Relaxed structures: Ca3Pt on amorphous ZrO2

The learned potential PET-MAD made the oxide and the electrode by melting and quenching. DFT then relaxed the atoms toward forces of 0.1 eV/Å.

A periodic stack of oxide and electrode (Ca25O84Pt8Zr42), relaxed in r2SCAN:
159
Lattice="10.5 0 0 0 10.5 0 0 0 24.9844" pbc="T T T"
Zr 1.024 6.418 0.138
O 8.434 8.694 0.127
Zr 3.777 9.613 0.086
Zr 3.245 2.729 0.316
Zr 9.895 2.52 0.591
O 5.741 10.303 0.729
O 0.344 4.383 1.033
O 3.114 0.686 1.094
O 0.187 7.98 1.236
O 4.687 8.058 1.176
O 7.914 2.734 1.337
Zr 6.811 8.479 1.327
O 0.179 0.656 1.378
O 5.068 2.707 1.482
Zr 6.623 1.223 1.946
Zr 6.577 4.52 1.907
O 4.597 5.624 1.867
O 1.91 6.265 2.149
O 2.465 2.879 2.209
O 7.127 6.621 2.198
O 2.492 8.977 2.257
O 7.725 10.002 2.382
Zr 1.786 0.393 2.634
Zr 1.102 4.391 2.941
Zr 3.693 7.322 2.855
Zr 0.566 7.765 3.241
O 10.392 2.817 3.332
O 5.372 1.076 3.527
Zr 4.184 2.835 3.535
O 5.852 3.951 3.704
O 0.418 9.791 3.749
O 10.361 5.835 3.784
O 9.044 8.07 3.776
O 5.098 8.178 3.947
O 7.875 1.51 3.968
Zr 8.241 6.113 3.968
Zr 8.904 10.125 4.105
O 2.629 1.114 4.321
O 2.775 4.269 4.367
O 2.28 7.559 4.497
Zr 9.367 2.77 5.07
Zr 6.332 1.212 5.392
O 8.544 4.656 5.448
O 6.706 6.477 5.395
O 7.409 9.716 5.505
O 4.538 2.376 5.581
O 9.664 0.822 5.783
Zr 5.751 8.276 5.817
Zr 3.232 0.716 6.189
O 0.428 3.428 6.222
O 5 10.3 6.195
Zr 2.832 4.081 6.379
O 7.262 2.603 6.534
O 0.099 7.728 6.53
Zr 2.06 7.772 6.479
Zr 6.686 4.713 6.591
O 4.19 7.702 6.881
O 4.624 4.707 7.009
Ca 10.136 5.523 7.047
O 2.017 5.768 7.063
O 2.086 9.819 7.106
Ca 9.098 9.289 7.212
O 2.659 2.256 7.43
Ca 0.424 1.656 7.743
Ca 4.614 6.347 8.678
Pt 7.593 5.386 8.857
Ca 7.62 2.436 9.023
Ca 3.539 2.451 9.566
Pt 9.308 0.055 9.734
Ca 1.7 9.589 9.758
Ca 5.961 9.912 10.161
Ca 8.725 7.744 10.388
Pt 0.958 1.765 10.687
Ca 10.037 4.315 10.765
Pt 3.5 0.433 11.508
Ca 6.192 4.785 11.779
Pt 8.055 2.59 11.891
Ca 9.746 0.473 12.681
Ca 3.827 8.245 12.728
Ca 2.521 3.294 12.793
Ca 5.747 1.31 13.09
Ca 7.204 7.59 13.935
Pt 4.861 5.919 14.155
Ca 0.393 7.463 14.162
Ca 8.975 3.879 14.318
Pt 4.534 3.325 14.762
Ca 2.711 0.945 15.537
Pt 9.147 6.36 15.952
Ca 2.737 5.257 16.169
Ca 6.153 1.95 16.65
Ca 6.253 5.416 16.718
Ca 8.663 8.892 17.11
Ca 4.922 8.661 17.155
Ca 10.134 1.389 17.517
O 4.219 6.392 17.556
O 1.898 0.476 17.673
O 5.007 0.438 17.94
O 6.049 3.663 18.213
O 1.637 5.323 18.285
O 7.776 1.581 18.387
Zr 10.273 6.312 18.413
O 6.857 8.982 18.362
Zr 1.197 9.14 18.691
O 8.227 5.38 18.798
O 10.138 3.123 18.859
O 3.328 8.871 18.851
O 9.813 10.074 18.888
O 2.97 2.65 19.115
Zr 3.367 0.538 19.157
Zr 3.165 6.79 19.167
Zr 8.063 3.429 19.306
Zr 6.635 0.136 19.356
Zr 1.311 3.84 19.703
Zr 4.752 3.596 19.761
O 9.053 7.6 19.837
O 5.418 7.042 20.047
O 5.429 1.771 20.234
O 3.226 4.976 20.287
Zr 7.345 6.493 20.307
O 0.055 5.325 20.487
O 6.507 4.492 20.591
O 0.95 8.908 20.746
O 5.172 9.879 20.733
Zr 9.456 9.371 20.816
O 7.885 0.248 21.096
O 8.735 3.221 21.248
O 2.988 0.9 21.254
O 3.129 7.308 21.535
O 10.424 0.821 21.835
O 7.177 8.043 21.803
Zr 5.079 8.125 21.773
O 1.439 3.473 21.855
O 4.508 3.502 22.004
Zr 4.89 1.032 22.163
O 8.007 5.641 22.225
Zr 3.103 5.167 22.335
Zr 10.01 4.786 22.414
Zr 8.627 1.613 22.536
Zr 1.627 1.449 22.692
Zr 6.354 4.203 22.73
O 4.996 5.976 22.736
Zr 1.517 8.176 22.671
O 9.764 8.717 22.836
O 6.587 2.128 22.899
O 1.271 5.985 22.946
O 4.612 9.614 23.196
Zr 8.213 7.397 23.522
O 3.669 1.541 23.7
O 9.377 3.289 23.694
O 1.674 9.957 23.778
O 9.622 6.079 24.13
O 9.174 0.837 24.342
O 3.256 4.666 24.428
O 2.909 7.51 24.412
O 6.371 7.462 24.443
O 1.335 2.334 24.516
O 6.235 4.737 24.712
Zr 4.707 6.259 24.91
Zr 10.273 9.576 24.895

A periodic stack of oxide and electrode (Ca25O84Pt8Zr42), relaxed in r2SCAN:
159
Lattice="10.5 0 0 0 10.5 0 0 0 24.7487" pbc="T T T"
Zr 6.5 1.396 0.041
Zr 6.754 5.718 0.076
O 7.786 10.171 0.097
O 2.783 1.454 0.348
Zr 1.689 3.228 0.271
Zr 9.139 3.329 0.455
O 0.248 4.807 0.799
O 2.807 6.496 0.909
O 0.037 7.35 1.099
Zr 8.979 8.94 1.23
O 0.097 2.219 1.343
O 8.264 4.997 1.435
Zr 1.826 8.521 1.406
O 0.267 9.859 1.627
O 7.642 2.447 1.673
O 3.065 3.69 1.724
O 5.377 1.462 1.865
O 5.785 5.485 2.037
O 2.834 10.169 2.301
Zr 3.459 1.684 2.43
Zr 3.43 5.609 2.635
Zr 10.094 5.847 2.619
O 8.41 7.39 2.555
O 8.447 10.188 2.704
Zr 7.087 4.195 3.055
Zr 10.341 0.815 3.176
O 2.288 7.691 3.226
O 5.872 9.357 3.177
Zr 6.888 0.811 3.364
O 1.515 5.206 3.42
Zr 6.704 7.506 3.602
O 9.063 4.454 3.726
Zr 3.892 9.195 3.728
O 1.622 2.108 3.845
O 4.656 7.073 4.008
O 6.286 2.737 4.151
O 3.941 4.258 4.216
O 4.07 0.853 4.275
O 8.786 1.575 4.295
O 10.204 6.8 4.551
O 6.876 5.582 4.653
O 0.078 9.663 4.665
Zr 2.088 3.815 5.015
O 7.433 8.247 5.209
O 6.617 0.533 5.35
Zr 1.67 7.358 5.258
O 2.73 9.17 5.41
Zr 1.59 0.585 5.508
Zr 9.091 5.07 5.733
Zr 5.104 2.125 5.816
Zr 4.919 5.746 5.774
O 2.831 5.879 5.923
Zr 9.381 8.473 5.854
O 0.499 4.467 6.111
Zr 8.403 1.325 6.341
O 2.977 2.391 6.36
O 0.076 1.389 6.513
O 5.401 4.024 6.621
O 8.555 3.47 6.839
O 0.626 7.96 6.862
O 8.822 6.59 6.958
Ca 6.339 9.182 7.027
O 8.611 9.905 7.011
O 5.245 7.035 7.202
Ca 0.234 3.109 7.963
Pt 6.209 1.331 8.177
Ca 6.844 4.072 8.39
Ca 3.367 1.545 8.575
Ca 10.29 6.889 8.7
Ca 4.055 7.024 9.138
Pt 1.012 1.882 10.425
Ca 8.488 1.019 10.539
Pt 5.678 2.411 10.515
Ca 1.627 9.508 10.583
Pt 1.685 6.447 10.798
Ca 3.172 3.836 11.134
Ca 10.14 4.332 11.717
Ca 4.763 0.186 11.908
Ca 6.87 7.323 12.377
Ca 10.395 7.648 12.785
Ca 6.664 3.693 12.854
Ca 3.36 6.66 13.217
Pt 2.454 9.339 13.313
Ca 1.192 1.414 13.365
Pt 8.594 5.804 14.117
Pt 9.288 2.75 14.219
Ca 8.031 0.297 14.301
Pt 5.875 6.149 14.946
Ca 4.742 9.077 15.298
Ca 0.486 4.761 15.381
Ca 1.099 9.015 15.703
Ca 4.188 3.825 15.869
Ca 7.596 3.957 16.179
Ca 8.064 7.636 16.527
O 4.288 9.896 17.304
Ca 9.661 1.59 17.386
O 0.63 5.117 17.607
O 5.887 3.725 17.736
O 1.633 8.32 17.75
Ca 5.232 5.954 17.944
O 3.348 4.465 18.09
O 8.783 3.674 18.163
Zr 6.282 10.333 18.274
Zr 2.098 6.308 18.363
O 7.748 1.285 18.513
O 7.884 9.175 18.598
O 8.953 6.678 18.723
Zr 10.202 8.554 18.796
Zr 3.126 9.473 18.818
O 10.216 0.244 19.125
O 2.6 1.095 19.162
O 3.685 7.375 19.18
O 5.31 1.497 19.319
Zr 3.811 2.911 19.311
Zr 7.036 3.099 19.294
Zr 10.012 4.937 19.29
O 6.237 6.672 19.73
O 4.94 9.478 19.88
O 1.725 5.514 20.247
O 1.419 9.314 20.246
Zr 8.448 0.022 20.379
O 5.3 3.743 20.514
O 0.15 3.272 20.591
O 8.112 4.475 20.571
Zr 1.127 0.885 20.659
Zr 8.021 6.752 20.666
O 9.272 8.513 20.697
Zr 4.844 7.561 21.007
O 7.385 1.948 21.078
O 2.899 3.07 21.106
Zr 5.673 0.447 21.223
O 9.951 5.957 21.389
Zr 0.882 7.592 21.452
O 9.815 1.085 21.636
Zr 1.448 4.335 21.872
O 2.901 7.733 21.875
Zr 8.953 2.952 22.001
O 6.752 7.428 22.076
O 7.276 10.063 22.103
O 2.345 0.526 22.186
O 4.465 5.806 22.227
O 4.838 9.293 22.406
Zr 4.665 3.756 22.471
O 5.112 1.692 23.008
O 1.398 6.037 23.116
O 10.382 8.106 23.143
O 0.199 3.303 23.362
O 2.887 3.985 23.509
Zr 6.597 8.842 23.643
Zr 3.529 0.081 23.691
O 8.523 4.934 23.657
Zr 3.367 6.833 23.701
O 8.113 2.256 23.781
Zr 10.004 6.371 23.994
O 5.872 4.099 24.081
O 5.355 7.19 24.424
O 2.769 8.8 24.386
O 8.048 7.484 24.58
O 5.345 10.213 24.668

A periodic stack of oxide and electrode (Ca25O84Pt8Zr42), relaxed in r2SCAN:
159
Lattice="10.5 0 0 0 10.5 0 0 0 24.2659" pbc="T T T"
O 3.011 2.325 0.048
Zr 4.042 4.242 0.013
O 5.79 5.495 0.072
Zr 7.702 9.789 0.061
Zr 7.548 2.394 0.234
O 9.396 3.618 0.288
O 1.746 8.315 0.484
O 2.905 5.737 0.833
O 0.96 0.972 0.931
O 9.716 9.152 0.852
O 8.754 0.923 0.987
O 6.178 0.576 1.199
Zr 6.082 7.126 1.249
O 3.433 0.099 1.386
O 8.205 6.011 1.378
O 1.285 3.521 1.711
O 0.278 6.008 1.738
O 4.664 8.447 1.741
O 7.333 8.714 1.978
O 7.356 3.308 2.06
Zr 9.423 7.587 2.11
Zr 2.642 1.898 2.208
O 4.055 3.635 2.156
Zr 2.453 8.971 2.297
Zr 9.433 4.248 2.386
Zr 10.111 0.362 2.458
Zr 2.199 5.164 2.764
O 5.874 6.302 3.012
Zr 5.585 9.927 2.968
O 0.371 8.795 3.103
O 2.445 7.146 3.204
O 1.712 0.321 3.31
O 9.944 2.371 3.292
Zr 5.77 2.803 3.256
O 4.332 1.225 3.475
O 8.326 5.155 3.832
O 6.775 1.066 3.889
O 0.453 4.747 4.035
O 3.851 9.266 4.067
O 2.394 2.684 4.246
O 9.013 7.526 4.311
O 9.324 10.456 4.35
O 6.626 9.013 4.549
O 3.195 5.281 4.636
Zr 6.894 6.876 4.56
O 5.627 3.685 4.939
Zr 2.883 0.435 5.065
Zr 0.513 2.739 5.105
Zr 3.362 7.336 5.062
Zr 10.383 8.882 5.278
Zr 7.625 0.092 5.436
Zr 9.595 5.623 5.353
O 5.208 7.027 5.665
O 1.907 8.856 5.731
O 1.023 0.95 5.978
Zr 3.725 3.804 5.976
O 9.382 3.688 6.054
O 7.639 5.897 6.3
O 3.717 1.716 6.465
O 1.703 3.641 6.644
O 10.48 7.048 6.551
O 8.966 9.497 6.695
O 7.389 1.596 6.853
Zr 7.446 3.784 7.002
O 5.314 3.884 7.52
Ca 5.317 6.365 7.75
Ca 5.348 1.362 7.904
Ca 1.856 1.77 8.031
Ca 8.659 7.552 8.114
Ca 1.852 8.296 8.112
Ca 0.994 5.045 8.259
Ca 8.955 0.595 8.511
Pt 8.166 4.467 9.276
Pt 10.283 2.859 9.818
Ca 5.185 4.196 9.906
Pt 3.23 6.341 9.884
Ca 4.817 8.889 10.135
Pt 6.812 6.689 10.229
Pt 10.35 8.828 10.171
Ca 1.214 0.642 11.339
Ca 1.801 3.972 11.523
Ca 9.278 6.117 11.514
Ca 8.056 2.675 11.714
Ca 8.001 9.381 11.778
Ca 1.859 7.646 12.068
Ca 5.749 6.766 12.87
Ca 4.567 3.2 13.684
Pt 1.989 2.109 13.887
Ca 4.258 10.288 13.928
Pt 6.91 1.432 14.064
Pt 7.015 9.238 14.422
Ca 9.818 1.021 14.482
Ca 1.162 4.785 14.992
Ca 7.524 3.987 15.385
Ca 9.314 7.804 15.395
Ca 5.863 7.496 16.369
Ca 2.455 1.755 16.729
Ca 6.636 0.788 16.905
O 1.163 6.014 16.905
O 6.578 3.447 17.486
O 3.345 4.014 17.508
O 3.95 7.593 17.544
O 2.216 10.076 17.472
O 9.914 8.376 17.644
O 4.53 1.302 17.867
Zr 2.821 6.017 18.084
O 6.189 9.274 18.089
Zr 4.08 9.592 18.052
O 0.578 1.606 18.194
O 9.42 4.557 18.518
Zr 10.385 6.469 18.527
Zr 0.469 9.985 18.497
Zr 4.798 3.166 18.586
Zr 7.481 5.038 18.555
Zr 7.96 8.335 18.868
O 8.989 10.231 19.246
O 6.561 6.716 19.298
O 1.731 7.634 19.276
Zr 0.084 3.087 19.402
O 1.293 4.977 19.533
O 3.946 5.431 19.746
O 6.22 4.074 20.087
O 3.785 9.995 20.097
O 9.438 7.393 20.162
O 1.239 10.151 20.343
O 3.867 2.699 20.399
O 6.498 1.077 20.462
O 9.201 2.318 20.54
O 1.454 2.789 20.864
Zr 8.417 0.575 21.041
Zr 5.586 6.076 20.981
O 7.374 9.017 20.964
Zr 2.633 4.476 21.104
Zr 2.408 8.302 21.095
Zr 2.526 1.026 21.234
O 4.598 7.854 21.247
Zr 5.5 9.756 21.375
Zr 5.878 2.699 21.722
O 7.414 6.205 21.824
O 2.441 6.432 21.994
O 4.508 1.06 22.115
Zr 8.987 7.75 22.072
O 4.537 4.475 22.208
O 0.668 8.165 22.347
O 2.649 9.883 22.606
O 0.855 1.232 22.685
O 7.433 3.626 22.745
O 9.237 9.827 22.668
O 7.321 1.013 22.899
O 9.869 6.102 23.146
O 1.865 4.317 23.163
O 5.645 9.526 23.385
Zr 0.714 9.871 23.63
Zr 7.978 5.393 23.65
Zr 1.317 6.492 23.775
O 7.674 7.759 23.815
O 5.473 2.621 24.003
Zr 0.832 2.768 24.039
Zr 4.587 0.671 24.141

A periodic stack of oxide and electrode (Ca25O84Pt8Zr42), relaxed in r2SCAN:
159
Lattice="10.5 0 0 0 10.5 0 0 0 23.9149" pbc="T T T"
Zr 6.866 8.389 0.044
Zr 3.132 9.068 0.039
O 5.709 3.654 0.099
Zr 7.474 4.971 0.087
O 2.17 5.326 0.176
O 7.674 10.265 0.249
O 8.27 2.905 0.275
Zr 6.67 1.614 0.489
Zr 4.235 5.294 0.5
O 8.214 7.031 1.115
O 10.215 1.175 1.152
O 0.237 3.64 1.197
O 3.679 7.35 1.157
O 10.066 9.027 1.37
O 2.357 9.953 1.605
O 5.061 1.336 1.788
O 0.239 6.545 1.925
O 6.142 8.573 2.017
O 3.357 4.051 2.09
O 8.101 4.503 2.066
Zr 1.406 4.901 2.137
O 5.568 5.753 2.063
O 7.559 1.519 2.444
Zr 9.225 2.731 2.427
Zr 0.738 10.472 2.523
Zr 9.21 7.831 2.838
Zr 4.5 7.497 2.969
Zr 6.382 10.3 3.108
Zr 4.004 2.383 3.157
O 2.224 1.431 3.446
Zr 6.849 5.085 3.47
O 8.28 9.479 3.643
O 2.718 6.624 3.742
O 10.103 1.338 3.819
O 0.215 4.013 3.751
O 4.398 9.315 3.778
O 0.366 8.904 4.032
O 5.433 3.753 4.151
O 8.199 6.521 4.192
O 5.321 1.233 4.431
O 8.027 3.66 4.599
O 5.486 6.453 4.645
Zr 1.12 2.478 4.972
O 2.964 3.43 5.021
Zr 1.703 7.568 5.261
Zr 9.442 10.28 5.385
Zr 4.284 4.935 5.609
Zr 9.393 4.971 5.574
Zr 6.618 2.44 5.745
Zr 4.64 10.155 5.695
Zr 6.884 7.471 5.941
O 0.233 6.496 6.09
O 0.529 0.965 6.208
O 2.863 8.953 6.188
O 8.21 1.164 6.261
O 0.253 3.709 6.447
O 8.319 8.859 6.431
O 2.888 6.112 6.477
O 5.486 3.804 6.828
O 8.116 6.065 6.806
O 5.563 8.772 6.857
O 5.577 1.058 6.964
Ca 9.72 2.23 7.823
Ca 3.879 7.608 7.818
Ca 9.621 7.611 7.83
Ca 1.677 10.291 7.794
Ca 7.103 10.154 7.943
Ca 1.516 4.984 7.958
Ca 4.455 2.377 8.404
Ca 6.974 5.078 8.43
Pt 1.818 2.481 9.552
Pt 1.831 8.026 9.957
Pt 7.705 7.489 10.257
Ca 9.906 9.674 10.797
Ca 4.806 7.865 10.954
Ca 10.204 6.231 11.127
Ca 2.836 0.395 11.254
Ca 6.531 1.104 11.411
Ca 10.275 2.673 11.566
Ca 3.062 4.366 11.949
Ca 6.973 4.977 12.225
Ca 7.317 8.43 12.979
Pt 8.686 0.59 13.175
Ca 2.166 7.885 13.241
Pt 0.872 0.262 13.286
Pt 4.731 9.921 13.287
Pt 0.537 4.887 13.435
Pt 4.875 6.555 13.392
Ca 6.543 1.317 14.856
Ca 10.153 2.545 14.916
Ca 2.928 0.915 15.085
Ca 9.822 9.415 15.206
Ca 9.137 5.802 15.613
Ca 5.306 4.889 15.725
Ca 5.176 8.376 15.737
O 7.228 1.397 17.04
O 0.103 2.606 17.148
O 7.292 5.14 17.126
O 4.915 6.651 17.15
O 0.165 9.727 17.258
O 2.645 1.001 17.447
O 5.149 3.331 17.501
O 10.489 5.981 17.57
O 5.08 9.859 17.551
Zr 7.19 3.193 18.011
O 2.54 4.544 18.004
Zr 7.071 10.094 18.041
Zr 0.032 7.928 18.205
O 2.256 7.966 18.229
Zr 6.859 6.772 18.261
Zr 0.416 0.94 18.353
Zr 0.407 4.193 18.483
Zr 3.453 6.286 18.506
Zr 3.539 2.69 18.552
O 8.389 8.504 18.629
Zr 3.365 9.857 18.607
O 9.028 0.975 19.032
O 8.868 4.012 19.03
O 1.47 2.411 19.473
O 5.296 6.219 19.599
O 4.002 0.936 19.804
O 1.572 10.25 19.827
O 6.587 2.677 19.89
O 6.787 10.191 20.069
O 7.941 6.539 20.183
O 10.418 8.115 20.221
O 3.842 3.578 20.284
O 4.139 8.757 20.252
O 0.449 4.894 20.374
O 2.789 6.472 20.424
Zr 8.274 8.562 20.738
Zr 8.151 1.414 20.878
Zr 8.914 4.912 20.954
Zr 1.807 8.359 21.188
Zr 2.236 1.476 21.343
O 9.298 2.933 21.504
Zr 4.92 6.936 21.48
O 9.095 10.242 21.479
Zr 5.022 10.367 21.533
Zr 5.366 3.28 21.638
O 6.367 8.428 21.795
O 7.071 4.502 21.925
Zr 2.052 5.125 21.891
O 2.95 10.052 22.057
O 6.516 1.417 22.229
O 0.809 6.653 22.172
O 4.087 1.757 22.252
O 1.595 3.23 22.282
O 4.191 5.014 22.308
O 3.327 7.537 22.537
O 0.757 0.917 22.6
O 8.774 8.155 22.84
O 9.288 5.321 23.076
O 1.026 8.812 23.173
Zr 10.262 2.603 23.298
O 5.945 6.482 23.459
O 5.054 9.675 23.548
Zr 9.755 10.204 23.461
Zr 10.268 7.127 23.838

A periodic stack of oxide and electrode (Ca25O84Pt8Zr42), relaxed in r2SCAN:
159
Lattice="10.5 0 0 0 10.5 0 0 0 24.0038" pbc="T T T"
Zr 2.08 2.248 0.132
Zr 2.057 7.54 0.229
Zr 9.743 10.166 0.344
Zr 7.451 2.877 0.405
Zr 9.772 5.215 0.549
O 0.363 8.621 0.461
O 3.297 3.745 0.839
O 3.416 0.956 1.003
O 5.848 9.522 0.962
O 0.745 0.932 1.205
O 1.031 6.04 1.153
O 0.778 3.558 1.322
O 3.682 6.31 1.253
O 6.384 6.988 1.277
O 3.067 8.862 1.285
O 8.611 1.279 1.433
O 6.002 1.59 1.427
O 5.937 4.186 1.484
O 8.599 3.968 1.908
O 8.651 9.287 2.023
O 9.084 6.455 2.124
Zr 4.744 7.948 2.224
Zr 2.289 4.861 2.35
Zr 7.039 10.493 2.383
Zr 10.101 2.327 2.559
Zr 7.195 5.629 2.615
Zr 2.381 10.485 2.589
Zr 5.369 2.803 3.055
O 3.826 1.283 3.526
Zr 9.527 7.995 3.503
O 0.788 9.223 3.55
O 1.157 1.419 3.608
O 5.345 6.543 3.617
O 3.539 9.065 3.646
O 6.073 9.137 3.603
O 3.778 3.919 3.743
O 1.01 3.96 3.863
O 2.431 6.289 3.858
O 6.415 1.238 4.026
O 6.621 4.136 4.055
O 9.175 1.473 4.247
O 7.895 6.596 4.34
O 8.814 9.304 4.936
Zr 2.525 2.402 4.952
O 0.151 7.119 5.017
Zr 4.587 10.37 4.993
Zr 2.22 8.231 5.086
Zr 0.203 0.174 5.208
Zr 4.196 5.637 5.269
Zr 6.434 7.776 5.292
Zr 0.957 5.284 5.446
Zr 7.788 0.853 5.702
Zr 7.434 4.91 5.861
O 9.553 4.738 5.992
O 4.031 1.548 6.137
O 2.526 4.064 6.212
O 6.291 9.933 6.246
O 1.061 1.758 6.273
O 2.535 6.594 6.348
O 7.492 2.743 6.416
O 0.953 9.218 6.506
O 5.388 4.719 6.75
O 7.399 6.857 6.923
O 9.279 0.59 7.021
Ca 9.578 7.771 7.05
Ca 9.68 2.97 7.412
Ca 5.474 2.634 7.499
Ca 2.372 0.383 7.554
Ca 2.429 7.504 8.378
Ca 2.475 3.948 8.611
Ca 5.989 6.045 8.582
Ca 5.589 9.693 8.583
Ca 9.358 0.143 9.313
Pt 0.343 5.648 9.311
Pt 4.085 1.61 9.794
Pt 0.35 8.41 10.08
Pt 4.482 7.731 10.376
Ca 8.633 6.948 10.86
Ca 6.548 2.326 11.002
Ca 2.5 10.072 11.022
Ca 10.062 3.694 11.426
Ca 1.971 6.536 11.852
Ca 5.792 9.394 12.317
Ca 3.19 2.886 12.424
Ca 5.964 5.807 12.683
Ca 9.947 9.236 13.053
Pt 9.649 6.304 13.449
Pt 1.035 4.451 13.702
Pt 3.615 5.287 14.044
Pt 7.49 7.957 13.987
Ca 2.914 10.424 14.897
Ca 10.485 2.399 15.215
Ca 7.202 0.014 15.506
Ca 1.455 6.49 15.693
Ca 5.068 7.22 15.758
Ca 3.504 3.474 16.116
Ca 8.467 6.39 16.058
O 2.686 10.172 17.046
O 3.128 7.167 17.254
O 10.315 6.58 17.425
O 7.001 0.902 17.54
O 1.854 4.652 17.527
O 0.002 2.475 17.805
O 8.464 4.101 17.767
O 4.755 4.59 17.76
O 6.737 6.671 17.768
Zr 1.632 1.07 18.107
O 5.133 9.346 18.119
Zr 8.52 1.984 18.348
Zr 10.464 4.637 18.382
Zr 3.17 8.801 18.433
Zr 6.617 4.731 18.501
O 3.464 1.72 18.75
Zr 3.247 5.595 18.677
Zr 5.483 0.823 18.932
O 8.484 8.706 19.022
O 1.134 9.453 18.978
Zr 10.251 7.788 19.107
O 6.601 2.707 19.232
Zr 6.47 8.121 19.254
O 4.413 7.208 19.704
O 9.328 6.063 19.848
O 1.54 6.514 19.766
O 6.591 10.07 20.128
O 9.011 1.096 20.164
O 0.326 3.855 20.182
O 3.022 4.323 20.243
O 1.365 1.362 20.307
O 6.475 5.171 20.407
O 3.307 9.508 20.375
O 4.993 1.589 20.816
Zr 3.131 2.372 20.899
O 10.247 8.74 21.042
Zr 8.436 9.741 21.035
O 8.362 3.578 21.126
Zr 1.393 9.975 21.199
O 7.341 7.734 21.252
Zr 6.296 3.122 21.399
Zr 1.469 5.217 21.415
Zr 10.038 2.505 21.594
Zr 8.255 5.709 21.578
Zr 3.99 7.893 21.66
O 1.528 3.213 22.341
O 4.428 3.606 22.316
O 10.435 0.55 22.491
O 10.296 5.457 22.492
O 2.266 8.667 22.505
O 3.028 1.042 22.553
O 2.819 6.185 22.629
O 5.166 9.294 22.564
O 5.319 6.714 22.796
O 6.594 1.649 22.906
O 6.771 4.377 23.064
O 8.151 9.581 23.085
O 9.306 3.135 23.495
O 8.301 6.525 23.484
Zr 6.801 7.987 23.498
Zr 4.915 0.525 23.596
Zr 4.767 4.979 23.801

A periodic stack of oxide and electrode (Ca25O84Pt8Zr42), relaxed in r2SCAN:
159
Lattice="10.5 0 0 0 10.5 0 0 0 23.9888" pbc="T T T"
O 10.365 5.304 0.006
O 9.722 7.97 0.113
Zr 3.855 10.059 0.362
Zr 7.784 1.381 0.516
Zr 7.208 7.935 0.456
Zr 3.482 2.789 0.726
O 7.041 3.469 0.991
O 1.493 2.963 1.064
O 7.331 9.866 1.123
O 9.48 2.498 1.177
O 5.647 6.712 1.165
O 1.946 0.147 1.31
Zr 10.494 6.693 1.532
O 2.019 6.927 1.532
O 4.682 1.182 1.573
O 4.242 4.474 1.681
O 3.779 8.834 1.943
O 10.123 10.394 2.03
Zr 3.848 6.769 2.35
O 8.374 7.744 2.414
O 7.607 1.32 2.645
Zr 0.783 1.699 2.584
O 9.222 5.277 2.577
Zr 1.667 9.041 2.662
Zr 8.126 3.493 2.76
Zr 8.397 9.745 2.879
O 2.77 2.448 3.228
Zr 5.595 0.906 3.511
O 2.569 5.408 3.616
O 0.306 7.37 3.62
O 6.013 3.039 3.708
O 9.769 2.677 3.752
Zr 4.022 3.985 3.77
O 6.513 9.662 3.869
O 5.095 5.93 3.956
O 2.925 7.94 4.112
O 1.225 0.081 4.219
Zr 8.861 6.481 4.204
O 3.963 0.333 4.598
O 7.981 4.468 4.654
O 9.076 9.455 4.801
Zr 1.679 6.397 5.101
Zr 2.308 1.874 5.277
O 7.382 7.371 5.335
O 6.679 1.099 5.549
O 10.244 5.662 5.526
O 4.293 3.083 5.63
Zr 10.073 3.52 5.573
Zr 3.31 9.245 5.674
Zr 6.578 3.148 5.805
O 1.654 3.83 5.836
Zr 5.49 6.621 5.771
Zr 7.216 9.586 5.934
Zr 0.142 10.073 6.051
O 1.315 8.285 6.241
O 0.188 1.632 6.336
O 3.41 6.404 6.29
O 5.162 8.684 6.311
O 2.328 0.212 6.693
O 5.988 4.942 6.759
O 8.426 3.249 6.891
O 8.827 10.083 7.189
Ca 3.602 4.369 7.457
Ca 9.239 1.613 8.275
Ca 7.664 5.082 8.408
Ca 1.378 7.605 8.515
Ca 2.286 0.838 8.817
Ca 5.125 8.091 9.046
Ca 8.486 8.878 9.149
Ca 5.788 1.616 9.794
Pt 3.317 6.013 9.959
Pt 3.503 3.113 10.152
Pt 0.438 9.759 10.292
Ca 1.023 4.383 10.591
Pt 7.109 6.711 10.765
Ca 2.557 8.251 11.694
Ca 8.009 4.305 12.128
Ca 9.625 7.634 12.127
Ca 9.381 0.776 12.189
Ca 2.456 1.12 12.152
Ca 4.369 4.806 12.357
Ca 6.027 8.379 12.833
Ca 5.954 1.541 13.395
Pt 0.75 9.583 13.636
Pt 3.843 9.849 14.159
Pt 3.472 2.455 14.346
Ca 0.56 3.348 14.594
Ca 1.739 7.275 14.906
Pt 8.161 3.018 15.282
Ca 7.93 5.947 15.342
Ca 8.95 9.587 15.623
Ca 4.394 4.48 16.019
Ca 1.825 0.547 16.064
Ca 5.42 1.071 16.468
Ca 5.149 8.212 16.463
O 1.169 6.12 16.759
O 0.626 2.776 16.952
O 7.877 0.387 17.178
O 7.287 8.099 17.333
O 8.729 5.625 17.461
O 0.092 10.34 17.545
Zr 7.196 3.747 17.607
Zr 0.003 4.628 17.592
Zr 9.45 1.704 17.668
O 5.328 2.953 17.68
O 3.183 1.019 17.824
O 3.342 8.295 17.844
O 3.225 4.635 17.973
O 5.408 9.974 18.074
Zr 2.413 6.534 18.357
Zr 7.329 9.721 18.654
Zr 3.531 2.798 18.801
O 9.137 3.41 18.88
Zr 7.783 6.705 18.884
Zr 3.666 9.954 19.091
O 0.872 5.279 19.247
O 8.864 8.412 19.304
O 6.853 4.83 19.418
O 1.294 7.942 19.434
Zr 0.049 9.521 19.424
O 9.116 0.581 19.687
O 6.041 7.331 19.853
O 1.812 2.781 20.025
O 4.138 1.283 20.337
O 1.787 10.357 20.283
O 3.173 6.244 20.369
O 7.065 2.225 20.509
O 4.197 3.81 20.551
O 6.727 10.017 20.633
Zr 5.259 5.541 20.651
O 8.612 6.078 20.737
Zr 8.336 3.934 20.847
O 3.941 8.905 20.848
Zr 1.75 4.716 21.03
Zr 2.043 8.134 21.411
Zr 8.143 0.728 21.54
Zr 2.195 1.464 21.571
O 10.264 4.329 21.598
Zr 5.363 2.389 21.733
Zr 5.834 8.456 21.665
O 0.035 8.796 21.704
O 6.538 4.298 21.92
O 1.177 6.456 22.071
O 5.258 6.507 22.366
Zr 9.563 6.707 22.436
O 8.758 2.581 22.48
O 7.681 8.183 22.463
O 2.037 3.429 22.598
O 0.713 1.18 22.835
O 6.514 1.182 22.91
O 3.679 1.292 23.033
O 2.294 9.232 23.141
O 8.952 0.151 23.326
O 4.688 3.601 23.308
Zr 0.054 3.308 23.492
O 5.362 8.979 23.569
O 7.832 6.02 23.745
Zr 0.319 9.819 23.851
Zr 6.069 5.003 23.985
